Relaxed crystal structures

YGaO3 (Pnma), relaxed in r2SCANh:
{"group": "Pnma", "cell": {"a": 5.52, "b": 7.522, "c": 5.245}, "sites": [["Y", "4c", 0.0669, 0.25, 0.4824], ["Ga", "4a", 0, 0, 0], ["O", "4c", 0.4653, 0.25, 0.6049], ["O", "8d", 0.1972, 0.554, 0.6954]]}

Y16AuGa15O48 (P-1), relaxed in r2SCANh:
{"group": "P-1", "cell": {"a": 11.198, "b": 10.791, "c": 10.525, "alpha": 60.22, "beta": 89.02, "gamma": 58.07}, "sites": [["Au", "1a", 0, 0, 0], ["Ga", "1d", 0.5, 0, 0], ["Ga", "1b", 0, 0, 0.5], ["Ga", "1f", 0.5, 0, 0.5], ["Ga", "1c", 0, 0.5, 0], ["Ga", "1e", 0.5, 0.5, 0], ["Ga", "1g", 0, 0.5, 0.5], ["Ga", "1h", 0.5, 0.5, 0.5], ["Ga", "2i", 0.258, 0.0048, 0.2548], ["Ga", "2i", 0.2524, 0.0011, 0.7482], ["Ga", "2i", 0.7475, 0.5011, 0.752], ["Ga", "2i", 0.2506, 0.5003, 0.752], ["Y", "2i", 0.9188, 0.2466, 0.1176], ["Y", "2i", 0.41, 0.252, 0.1147], ["Y", "2i", 0.91, 0.2497, 0.609], ["Y", "2i", 0.4067, 0.2521, 0.6153], ["Y", "2i", 0.162, 0.2511, 0.8815], ["Y", "2i", 0.6565, 0.2472, 0.878], ["Y", "2i", 0.16, 0.2529, 0.3864], ["Y", "2i", 0.6596, 0.2512, 0.3826], ["O", "2i", 0.1075, 0.2566, 0.1838], ["O", "2i", 0.6063, 0.2494, 0.179], ["O", "2i", 0.1064, 0.2501, 0.6766], ["O", "2i", 0.6021, 0.2527, 0.6712], ["O", "2i", 0.8506, 0.2516, 0.8134], ["O", "2i", 0.3593, 0.2513, 0.8235], ["O", "2i", 0.8575, 0.2509, 0.3212], ["O", "2i", 0.3579, 0.2501, 0.3216], ["O", "2i", 0.8747, 0.0565, 0.1299], ["O", "2i", 0.3901, 0.0482, 0.1345], ["O", "2i", 0.8747, 0.053, 0.6235], ["O", "2i", 0.373, 0.0569, 0.6233], ["O", "2i", 0.1488, 0.0611, 0.0818], ["O", "2i", 0.6296, 0.0503, 0.0713], ["O", "2i", 0.1255, 0.054, 0.5714], ["O", "2i", 0.6224, 0.0555, 0.5663], ["O", "2i", 0.6823, 0.4418, 0.9329], ["O", "2i", 0.1795, 0.4444, 0.9307], ["O", "2i", 0.6795, 0.4454, 0.4286], ["O", "2i", 0.1784, 0.4481, 0.4274], ["O", "2i", 0.9299, 0.4399, 0.8771], ["O", "2i", 0.4301, 0.4457, 0.8746], ["O", "2i", 0.9276, 0.4476, 0.3744], ["O", "2i", 0.4271, 0.4499, 0.3707]]}

Y16AgGa15O48 (P-1), relaxed in r2SCANh:
{"group": "P-1", "cell": {"a": 11.09, "b": 10.732, "c": 10.512, "alpha": 60.72, "beta": 90, "gamma": 58.91}, "sites": [["Ag", "1a", 0, 0, 0], ["Ga", "1d", 0.5, 0, 0], ["Ga", "1b", 0, 0, 0.5], ["Ga", "1f", 0.5, 0, 0.5], ["Ga", "1c", 0, 0.5, 0], ["Ga", "1e", 0.5, 0.5, 0], ["Ga", "1g", 0, 0.5, 0.5], ["Ga", "1h", 0.5, 0.5, 0.5], ["Ga", "2i", 0.2524, 0.0005, 0.2518], ["Ga", "2i", 0.2529, 0.0001, 0.7477], ["Ga", "2i", 0.7468, 0.5041, 0.7479], ["Ga", "2i", 0.2511, 0.5001, 0.75], ["Y", "2i", 0.9092, 0.2524, 0.1163], ["Y", "2i", 0.4077, 0.2511, 0.1154], ["Y", "2i", 0.9095, 0.2499, 0.6122], ["Y", "2i", 0.4086, 0.2503, 0.6164], ["Y", "2i", 0.159, 0.2529, 0.8812], ["Y", "2i", 0.6569, 0.2506, 0.8839], ["Y", "2i", 0.1586, 0.2513, 0.3838], ["Y", "2i", 0.6595, 0.2484, 0.3848], ["O", "2i", 0.1083, 0.2515, 0.1784], ["O", "2i", 0.6042, 0.2512, 0.1788], ["O", "2i", 0.107, 0.2498, 0.6774], ["O", "2i", 0.6065, 0.2501, 0.6777], ["O", "2i", 0.8447, 0.2644, 0.8067], ["O", "2i", 0.3581, 0.2507, 0.8226], ["O", "2i", 0.8575, 0.2501, 0.3234], ["O", "2i", 0.3579, 0.2491, 0.3225], ["O", "2i", 0.8641, 0.0635, 0.1314], ["O", "2i", 0.3761, 0.0541, 0.1259], ["O", "2i", 0.8752, 0.0528, 0.6264], ["O", "2i", 0.3748, 0.0546, 0.6245], ["O", "2i", 0.1308, 0.0593, 0.0717], ["O", "2i", 0.6238, 0.0536, 0.0713], ["O", "2i", 0.1258, 0.0541, 0.5681], ["O", "2i", 0.624, 0.0538, 0.5705], ["O", "2i", 0.6789, 0.4459, 0.9295], ["O", "2i", 0.1781, 0.4476, 0.9284], ["O", "2i", 0.6786, 0.4459, 0.4293], ["O", "2i", 0.179, 0.4425, 0.431], ["O", "2i", 0.9284, 0.4453, 0.8748], ["O", "2i", 0.4285, 0.4461, 0.8748], ["O", "2i", 0.9278, 0.4467, 0.3742], ["O", "2i", 0.4316, 0.4414, 0.3775]]}

Y16MnGa15O48 (P-1), relaxed in r2SCANh:
{"group": "P-1", "cell": {"a": 11.08, "b": 10.73, "c": 10.488, "alpha": 60.5, "beta": 89.66, "gamma": 58.65}, "sites": [["Mn", "1a", 0, 0, 0], ["Ga", "1d", 0.5, 0, 0], ["Ga", "1b", 0, 0, 0.5], ["Ga", "1f", 0.5, 0, 0.5], ["Ga", "1c", 0, 0.5, 0], ["Ga", "1e", 0.5, 0.5, 0], ["Ga", "1g", 0, 0.5, 0.5], ["Ga", "1h", 0.5, 0.5, 0.5], ["Ga", "2i", 0.2521, 0.0015, 0.2512], ["Ga", "2i", 0.2504, 0.0006, 0.7498], ["Ga", "2i", 0.7498, 0.5, 0.751], ["Ga", "2i", 0.2496, 0.5004, 0.7503], ["Y", "2i", 0.9121, 0.2482, 0.1162], ["Y", "2i", 0.409, 0.2506, 0.1155], ["Y", "2i", 0.9087, 0.2495, 0.6158], ["Y", "2i", 0.408, 0.2506, 0.6158], ["Y", "2i", 0.1599, 0.2492, 0.8843], ["Y", "2i", 0.6586, 0.2492, 0.882], ["Y", "2i", 0.1588, 0.2505, 0.3849], ["Y", "2i", 0.6587, 0.251, 0.3831], ["O", "2i", 0.1077, 0.2521, 0.1796], ["O", "2i", 0.6082, 0.2493, 0.1775], ["O", "2i", 0.1075, 0.2499, 0.6774], ["O", "2i", 0.606, 0.2511, 0.6752], ["O", "2i", 0.859, 0.2473, 0.8241], ["O", "2i", 0.3582, 0.2503, 0.8228], ["O", "2i", 0.8579, 0.2502, 0.3217], ["O", "2i", 0.3577, 0.2502, 0.3221], ["O", "2i", 0.8775, 0.0521, 0.1237], ["O", "2i", 0.3793, 0.0523, 0.1281], ["O", "2i", 0.8742, 0.054, 0.6243], ["O", "2i", 0.374, 0.0548, 0.6249], ["O", "2i", 0.1322, 0.0555, 0.0755], ["O", "2i", 0.6265, 0.0528, 0.0705], ["O", "2i", 0.1242, 0.0539, 0.5723], ["O", "2i", 0.6239, 0.0546, 0.5692], ["O", "2i", 0.6797, 0.4443, 0.9306], ["O", "2i", 0.1788, 0.4452, 0.9298], ["O", "2i", 0.6789, 0.4456, 0.4293], ["O", "2i", 0.1782, 0.4473, 0.4283], ["O", "2i", 0.929, 0.4439, 0.8758], ["O", "2i", 0.4289, 0.4462, 0.8745], ["O", "2i", 0.9283, 0.4461, 0.3751], ["O", "2i", 0.4271, 0.4485, 0.3726]]}

Y16PdGa15O48 (P-1), relaxed in r2SCANh:
{"group": "P-1", "cell": {"a": 11.109, "b": 10.742, "c": 10.501, "alpha": 60.55, "beta": 89.66, "gamma": 58.59}, "sites": [["Pd", "1a", 0, 0, 0], ["Ga", "1d", 0.5, 0, 0], ["Ga", "1b", 0, 0, 0.5], ["Ga", "1f", 0.5, 0, 0.5], ["Ga", "1c", 0, 0.5, 0], ["Ga", "1e", 0.5, 0.5, 0], ["Ga", "1g", 0, 0.5, 0.5], ["Ga", "1h", 0.5, 0.5, 0.5], ["Ga", "2i", 0.2536, 0.0013, 0.2525], ["Ga", "2i", 0.2519, 0.001, 0.7485], ["Ga", "2i", 0.7483, 0.5019, 0.7502], ["Ga", "2i", 0.2503, 0.5005, 0.7505], ["Y", "2i", 0.9129, 0.2489, 0.1162], ["Y", "2i", 0.4087, 0.2511, 0.115], ["Y", "2i", 0.9096, 0.2492, 0.6132], ["Y", "2i", 0.4078, 0.2512, 0.6158], ["Y", "2i", 0.1602, 0.2511, 0.8825], ["Y", "2i", 0.6585, 0.2485, 0.8825], ["Y", "2i", 0.159, 0.2512, 0.3848], ["Y", "2i", 0.659, 0.2503, 0.3833], ["O", "2i", 0.1083, 0.2525, 0.18], ["O", "2i", 0.6066, 0.2497, 0.1781], ["O", "2i", 0.1073, 0.2501, 0.6771], ["O", "2i", 0.6052, 0.2513, 0.6752], ["O", "2i", 0.8522, 0.2544, 0.8151], ["O", "2i", 0.3585, 0.2508, 0.8229], ["O", "2i", 0.8577, 0.2501, 0.3221], ["O", "2i", 0.3578, 0.2497, 0.322], ["O", "2i", 0.872, 0.0571, 0.1285], ["O", "2i", 0.38, 0.0524, 0.1284], ["O", "2i", 0.8746, 0.0533, 0.625], ["O", "2i", 0.3741, 0.0554, 0.6243], ["O", "2i", 0.1358, 0.0578, 0.0751], ["O", "2i", 0.6261, 0.0523, 0.0711], ["O", "2i", 0.1252, 0.0539, 0.5706], ["O", "2i", 0.6235, 0.0548, 0.5688], ["O", "2i", 0.68, 0.4443, 0.9308], ["O", "2i", 0.1786, 0.4462, 0.9293], ["O", "2i", 0.6791, 0.4454, 0.4293], ["O", "2i", 0.1785, 0.446, 0.4288], ["O", "2i", 0.9291, 0.4435, 0.8758], ["O", "2i", 0.4292, 0.446, 0.8744], ["O", "2i", 0.928, 0.4465, 0.3747], ["O", "2i", 0.4283, 0.4466, 0.3736]]}

Y16MnGa15O48 (P-1), relaxed in r2SCANh:
{"group": "P-1", "cell": {"a": 12.287, "b": 9.164, "c": 10.487, "alpha": 55.04, "beta": 64.4, "gamma": 75.6}, "sites": [["Mn", "1a", 0, 0, 0], ["Ga", "1b", 0, 0, 0.5], ["Ga", "1e", 0.5, 0.5, 0], ["Ga", "1h", 0.5, 0.5, 0.5], ["Ga", "2i", 0.4994, -0.0002, 0.2501], ["Ga", "2i", 0.2525, 0.0019, 0.1251], ["Ga", "2i", 0.2507, 0.0011, 0.6247], ["Ga", "2i", -0.0004, 0.5002, 0.7512], ["Ga", "2i", 0.2497, 0.5011, 0.8763], ["Ga", "2i", 0.25, 0.4999, 0.3762], ["Y", "2i", 0.036, 0.2482, 0.098], ["Y", "2i", 0.0332, 0.2501, 0.599], ["Y", "2i", 0.5343, 0.25, 0.3486], ["Y", "2i", 0.5339, 0.2506, 0.8491], ["Y", "2i", 0.2848, 0.2502, 0.7421], ["Y", "2i", 0.2839, 0.2509, 0.2433], ["Y", "2i", 0.783, 0.2482, 0.9906], ["Y", "2i", 0.7843, 0.2506, 0.4903], ["O", "2i", 0.2333, 0.2529, 0.0632], ["O", "2i", 0.2319, 0.25, 0.562], ["O", "2i", 0.7332, 0.2487, 0.3105], ["O", "2i", 0.7323, 0.2508, 0.809], ["O", "2i", 0.9828, 0.2474, 0.8327], ["O", "2i", 0.9831, 0.2502, 0.33], ["O", "2i", 0.4826, 0.2504, 0.0814], ["O", "2i", 0.4833, 0.25, 0.5809], ["O", "2i", 0.9034, 0.052, 0.1716], ["O", "2i", 0.9016, 0.0542, 0.6733], ["O", "2i", 0.402, 0.0541, 0.425], ["O", "2i", 0.4048, 0.0531, 0.925], ["O", "2i", 0.1598, 0.0565, 0.9953], ["O", "2i", 0.1511, 0.0544, 0.4969], ["O", "2i", 0.6519, 0.0526, 0.2447], ["O", "2i", 0.6526, 0.0534, 0.7428], ["O", "2i", 0.9019, 0.4429, 0.9795], ["O", "2i", 0.9021, 0.4471, 0.4768], ["O", "2i", 0.4015, 0.4457, 0.2293], ["O", "2i", 0.4015, 0.4467, 0.729], ["O", "2i", 0.1516, 0.4462, 0.7996], ["O", "2i", 0.1512, 0.4479, 0.2986], ["O", "2i", 0.6512, 0.444, 0.0491], ["O", "2i", 0.6517, 0.4467, 0.5475]]}

Y16MnGa15O48 (P-1), relaxed in r2SCANh:
{"group": "P-1", "cell": {"a": 11.08, "b": 9.34, "c": 11.889, "alpha": 73.7, "beta": 61.9, "gamma": 53.53}, "sites": [["Mn", "1a", 0, 0, 0], ["Ga", "1d", 0.5, 0, 0], ["Ga", "1g", 0, 0.5, 0.5], ["Ga", "1h", 0.5, 0.5, 0.5], ["Ga", "2i", 0.2496, -0.0001, 0.5005], ["Ga", "2i", 0.1267, 0.0019, 0.2514], ["Ga", "2i", 0.6253, -0.0013, 0.2497], ["Ga", "2i", 0.7496, 0.4997, 0.0007], ["Ga", "2i", 0.875, 0.5005, 0.2508], ["Ga", "2i", 0.3776, 0.4989, 0.2492], ["Y", "2i", 0.7924, 0.2481, 0.2406], ["Y", "2i", 0.2884, 0.2514, 0.2412], ["Y", "2i", 0.0381, 0.2498, 0.7405], ["Y", "2i", 0.5375, 0.2497, 0.7406], ["Y", "2i", 0.155, 0.2503, 0.0091], ["Y", "2i", 0.6553, 0.2488, 0.0066], ["Y", "2i", 0.4052, 0.2496, 0.5078], ["Y", "2i", 0.9031, 0.2512, 0.5108], ["O", "2i", 0.9554, 0.2524, 0.3056], ["O", "2i", 0.4585, 0.2488, 0.3011], ["O", "2i", 0.2055, 0.2499, 0.803], ["O", "2i", 0.7046, 0.2512, 0.8013], ["O", "2i", 0.8847, 0.2477, 0.9476], ["O", "2i", 0.3842, 0.2506, 0.9476], ["O", "2i", 0.1341, 0.2501, 0.4477], ["O", "2i", 0.6345, 0.2499, 0.447], ["O", "2i", 0.8034, 0.0518, 0.1496], ["O", "2i", 0.3021, 0.0534, 0.1541], ["O", "2i", 0.0481, 0.0538, 0.6523], ["O", "2i", 0.5479, 0.0541, 0.6514], ["O", "2i", 0.0808, 0.0562, 0.1028], ["O", "2i", 0.5778, 0.0528, 0.097], ["O", "2i", 0.3252, 0.0535, 0.5988], ["O", "2i", 0.8248, 0.0547, 0.5972], ["O", "2i", 0.6049, 0.443, 0.1522], ["O", "2i", 0.1025, 0.4474, 0.1522], ["O", "2i", 0.8511, 0.4469, 0.6528], ["O", "2i", 0.3524, 0.445, 0.652], ["O", "2i", 0.8798, 0.4455, 0.0982], ["O", "2i", 0.3799, 0.4471, 0.097], ["O", "2i", 0.1299, 0.4442, 0.5974], ["O", "2i", 0.6285, 0.4477, 0.5976]]}

Y16CuGa15O48 (P-1), relaxed in r2SCANh:
{"group": "P-1", "cell": {"a": 11.039, "b": 10.702, "c": 10.485, "alpha": 60.69, "beta": 90, "gamma": 58.91}, "sites": [["Cu", "1a", 0, 0, 0], ["Ga", "1d", 0.5, 0, 0], ["Ga", "1b", 0, 0, 0.5], ["Ga", "1f", 0.5, 0, 0.5], ["Ga", "1c", 0, 0.5, 0], ["Ga", "1e", 0.5, 0.5, 0], ["Ga", "1g", 0, 0.5, 0.5], ["Ga", "1h", 0.5, 0.5, 0.5], ["Ga", "2i", 0.2511, -0.001, 0.2514], ["Ga", "2i", 0.2509, 0.0009, 0.7488], ["Ga", "2i", 0.7494, 0.5012, 0.7502], ["Ga", "2i", 0.2496, 0.5007, 0.7497], ["Y", "2i", 0.9098, 0.2482, 0.1154], ["Y", "2i", 0.4079, 0.2506, 0.1149], ["Y", "2i", 0.9092, 0.2486, 0.6181], ["Y", "2i", 0.4077, 0.2512, 0.616], ["Y", "2i", 0.1582, 0.25, 0.8835], ["Y", "2i", 0.6612, 0.2474, 0.8854], ["Y", "2i", 0.158, 0.2503, 0.3835], ["Y", "2i", 0.6583, 0.2509, 0.3831], ["O", "2i", 0.1083, 0.2493, 0.1774], ["O", "2i", 0.6076, 0.2496, 0.1774], ["O", "2i", 0.1082, 0.2503, 0.6769], ["O", "2i", 0.6074, 0.2504, 0.6773], ["O", "2i", 0.8576, 0.2506, 0.8227], ["O", "2i", 0.3575, 0.2502, 0.8229], ["O", "2i", 0.8579, 0.2497, 0.3218], ["O", "2i", 0.3575, 0.2497, 0.3218], ["O", "2i", 0.8743, 0.0533, 0.1269], ["O", "2i", 0.3741, 0.0537, 0.1254], ["O", "2i", 0.8741, 0.0543, 0.6251], ["O", "2i", 0.3742, 0.055, 0.6245], ["O", "2i", 0.1254, 0.0531, 0.0708], ["O", "2i", 0.6243, 0.0534, 0.0713], ["O", "2i", 0.1246, 0.0539, 0.5707], ["O", "2i", 0.6238, 0.055, 0.5698], ["O", "2i", 0.6786, 0.4459, 0.9298], ["O", "2i", 0.1779, 0.4462, 0.929], ["O", "2i", 0.6789, 0.4455, 0.4297], ["O", "2i", 0.1781, 0.4466, 0.4284], ["O", "2i", 0.9284, 0.4462, 0.8748], ["O", "2i", 0.429, 0.4458, 0.8744], ["O", "2i", 0.9284, 0.446, 0.3749], ["O", "2i", 0.4277, 0.4465, 0.3744]]}

Y16MnGa15O48 (P1), relaxed in r2SCANh:
{"group": "P1", "cell": {"a": 11.07, "b": 9.387, "c": 11.9, "alpha": 74.19, "beta": 62.09, "gamma": 53.91}, "sites": [["Y", "1a", 0, 0, 0], ["Mn", "1a", 0.6499, 0.318, -0.0097], ["Ga", "1a", 0.5207, -0.0037, 0.0004], ["Ga", "1a", 0.0184, 0.4927, 0.4957], ["Ga", "1a", 0.5177, 0.4923, 0.4984], ["Ga", "1a", 0.2658, -0.0048, 0.4986], ["Ga", "1a", 0.7657, -0.0073, 0.5027], ["Ga", "1a", 0.1428, -0.0045, 0.2508], ["Ga", "1a", 0.8889, 0.9903, 0.751], ["Ga", "1a", 0.6401, 0, 0.2475], ["Ga", "1a", 0.3916, -0.0069, 0.7477], ["Ga", "1a", 0.7679, 0.4991, -0.0052], ["Ga", "1a", 0.2697, 0.4907, -0.0022], ["Ga", "1a", 0.8967, 0.4911, 0.2471], ["Ga", "1a", 0.1399, 0.4943, 0.7478], ["Ga", "1a", 0.3969, 0.4877, 0.2461], ["Ga", "1a", 0.6367, 0.5015, 0.7471], ["Y", "1a", 0.7995, 0.2484, 0.2484], ["Y", "1a", 0.2336, 0.7356, 0.7508], ["Y", "1a", 0.3116, 0.2391, 0.2374], ["Y", "1a", 0.7264, 0.7494, 0.7555], ["Y", "1a", 0.0568, 0.2484, 0.7289], ["Y", "1a", 0.9721, 0.7474, 0.2655], ["Y", "1a", 0.5523, 0.2471, 0.7433], ["Y", "1a", 0.4761, 0.751, 0.2599], ["Y", "1a", 0.1767, 0.2419, 0.0059], ["Y", "1a", 0.8607, 0.7399, 0.9924], ["Y", "1a", 0.3592, 0.7519, 0.9921], ["Y", "1a", 0.4237, 0.2385, 0.5089], ["Y", "1a", 0.6133, 0.7444, 0.4867], ["Y", "1a", 0.9199, 0.2435, 0.5086], ["Y", "1a", 0.1203, 0.7374, 0.4841], ["O", "1a", 0.9713, 0.2455, 0.3039], ["O", "1a", 0.0652, 0.7379, 0.6869], ["O", "1a", 0.4677, 0.2454, 0.3064], ["O", "1a", 0.5648, 0.7459, 0.6897], ["O", "1a", 0.2172, 0.2449, 0.8013], ["O", "1a", 0.8125, 0.739, 0.198], ["O", "1a", 0.7073, 0.2533, 0.8217], ["O", "1a", 0.3149, 0.7389, 0.1976], ["O", "1a", 0.8693, 0.2669, 0.9303], ["O", "1a", 0.1422, 0.7248, 0.0612], ["O", "1a", 0.4005, 0.243, 0.9475], ["O", "1a", 0.6321, 0.7396, 0.0533], ["O", "1a", 0.1498, 0.2436, 0.4452], ["O", "1a", 0.8871, 0.7423, 0.5492], ["O", "1a", 0.6512, 0.2423, 0.4505], ["O", "1a", 0.3845, 0.7429, 0.5464], ["O", "1a", 0.8129, 0.0351, 0.1841], ["O", "1a", 0.2311, 0.9316, 0.8379], ["O", "1a", 0.3211, 0.0419, 0.1542], ["O", "1a", 0.7168, 0.9381, 0.847], ["O", "1a", 0.0607, 0.0509, 0.6505], ["O", "1a", 0.9704, 0.9391, 0.3534], ["O", "1a", 0.5632, 0.0493, 0.6552], ["O", "1a", 0.4684, 0.9408, 0.3477], ["O", "1a", 0.0975, 0.0497, 0.1019], ["O", "1a", 0.9579, 0.9083, 0.8857], ["O", "1a", 0.5983, 0.0414, 0.0976], ["O", "1a", 0.4368, 0.9463, 0.9025], ["O", "1a", 0.3398, 0.0498, 0.5951], ["O", "1a", 0.6826, 0.9408, 0.412], ["O", "1a", 0.8321, 0.0571, 0.6054], ["O", "1a", 0.1921, 0.9392, 0.4016], ["O", "1a", 0.6271, 0.4181, 0.1342], ["O", "1a", 0.4122, 0.5497, 0.8439], ["O", "1a", 0.1244, 0.4293, 0.15], ["O", "1a", 0.9126, 0.5515, 0.844], ["O", "1a", 0.8674, 0.4395, 0.6488], ["O", "1a", 0.169, 0.545, 0.3416], ["O", "1a", 0.3691, 0.4396, 0.6504], ["O", "1a", 0.667, 0.5429, 0.3431], ["O", "1a", 0.8967, 0.4328, 0.094], ["O", "1a", 0.1381, 0.5412, 0.9014], ["O", "1a", 0.4179, 0.4277, 0.0843], ["O", "1a", 0.6276, 0.5678, 0.8965], ["O", "1a", 0.1482, 0.436, 0.5933], ["O", "1a", 0.8877, 0.5488, 0.4005], ["O", "1a", 0.6456, 0.4388, 0.598], ["O", "1a", 0.3965, 0.5439, 0.3947]]}

Y16MnGa15O48 (Pm), relaxed in r2SCANh:
{"group": "Pm", "cell": {"a": 6.049, "b": 13.959, "c": 11.578, "beta": 89.99}, "sites": [["Mn", "1a", 0.3332, 0, -0.0001], ["Ga", "2c", 0.833, 0.126, -0.0002], ["Ga", "2c", 0.3346, 0.2504, -0.0002], ["Ga", "2c", 0.8353, 0.3746, -0.0004], ["Ga", "1b", 0.3346, 0.5, 0.0038], ["Ga", "1a", 0.665, 0, 0.4996], ["Ga", "2c", 0.1669, 0.1252, 0.4999], ["Ga", "2c", 0.6667, 0.2495, 0.4996], ["Ga", "2c", 0.1658, 0.3746, 0.4996], ["Ga", "1b", 0.6664, 0.5, 0.5038], ["Y", "1a", -0.0004, 0, 0.274], ["Y", "2c", 0.501, 0.1254, 0.2322], ["Y", "2c", 0.0008, 0.2499, 0.2353], ["Y", "2c", 0.5014, 0.3748, 0.2725], ["Y", "1b", -0.0024, 0.5, 0.231], ["Y", "1a", -0.0015, 0, 0.7743], ["Y", "2c", 0.5004, 0.1254, 0.733], ["Y", "2c", 0.0001, 0.2499, 0.7348], ["Y", "2c", 0.4992, 0.3748, 0.7724], ["Y", "1b", 0.003, 0.5, 0.7311], ["O", "1a", -0.0072, 0, 0.978], ["O", "2c", 0.504, 0.1281, 0.018], ["O", "2c", 0.0016, 0.25, 0.0151], ["O", "2c", 0.5021, 0.3748, 0.9814], ["O", "1b", 0.002, 0.5, 0.0203], ["O", "1a", -0.0013, 0, 0.4788], ["O", "2c", 0.5, 0.1249, 0.5175], ["O", "2c", -0.0004, 0.2495, 0.5149], ["O", "2c", 0.4988, 0.3744, 0.4814], ["O", "1b", -0.0013, 0.5, 0.5204], ["O", "1a", 0.3078, 0, 0.1599], ["O", "2c", 0.8485, 0.1157, 0.1621], ["O", "2c", 0.3436, 0.2602, 0.1621], ["O", "2c", 0.8095, 0.373, 0.1613], ["O", "1b", 0.3552, 0.5, 0.1653], ["O", "1a", 0.3584, 0, 0.8401], ["O", "2c", 0.8198, 0.1347, 0.8383], ["O", "2c", 0.3227, 0.2409, 0.8385], ["O", "2c", 0.8557, 0.3767, 0.8381], ["O", "1b", 0.3088, 0.5, 0.8422], ["O", "1a", 0.6918, 0, 0.6619], ["O", "2c", 0.1537, 0.1154, 0.6619], ["O", "2c", 0.656, 0.2596, 0.6614], ["O", "2c", 0.1911, 0.3731, 0.6611], ["O", "1b", 0.6453, 0.5, 0.6652], ["O", "1a", 0.6409, 0, 0.3381], ["O", "2c", 0.1816, 0.1335, 0.3387], ["O", "2c", 0.6774, 0.2404, 0.3386], ["O", "2c", 0.1447, 0.3769, 0.3384], ["O", "1b", 0.6918, 0.5, 0.3424]]}
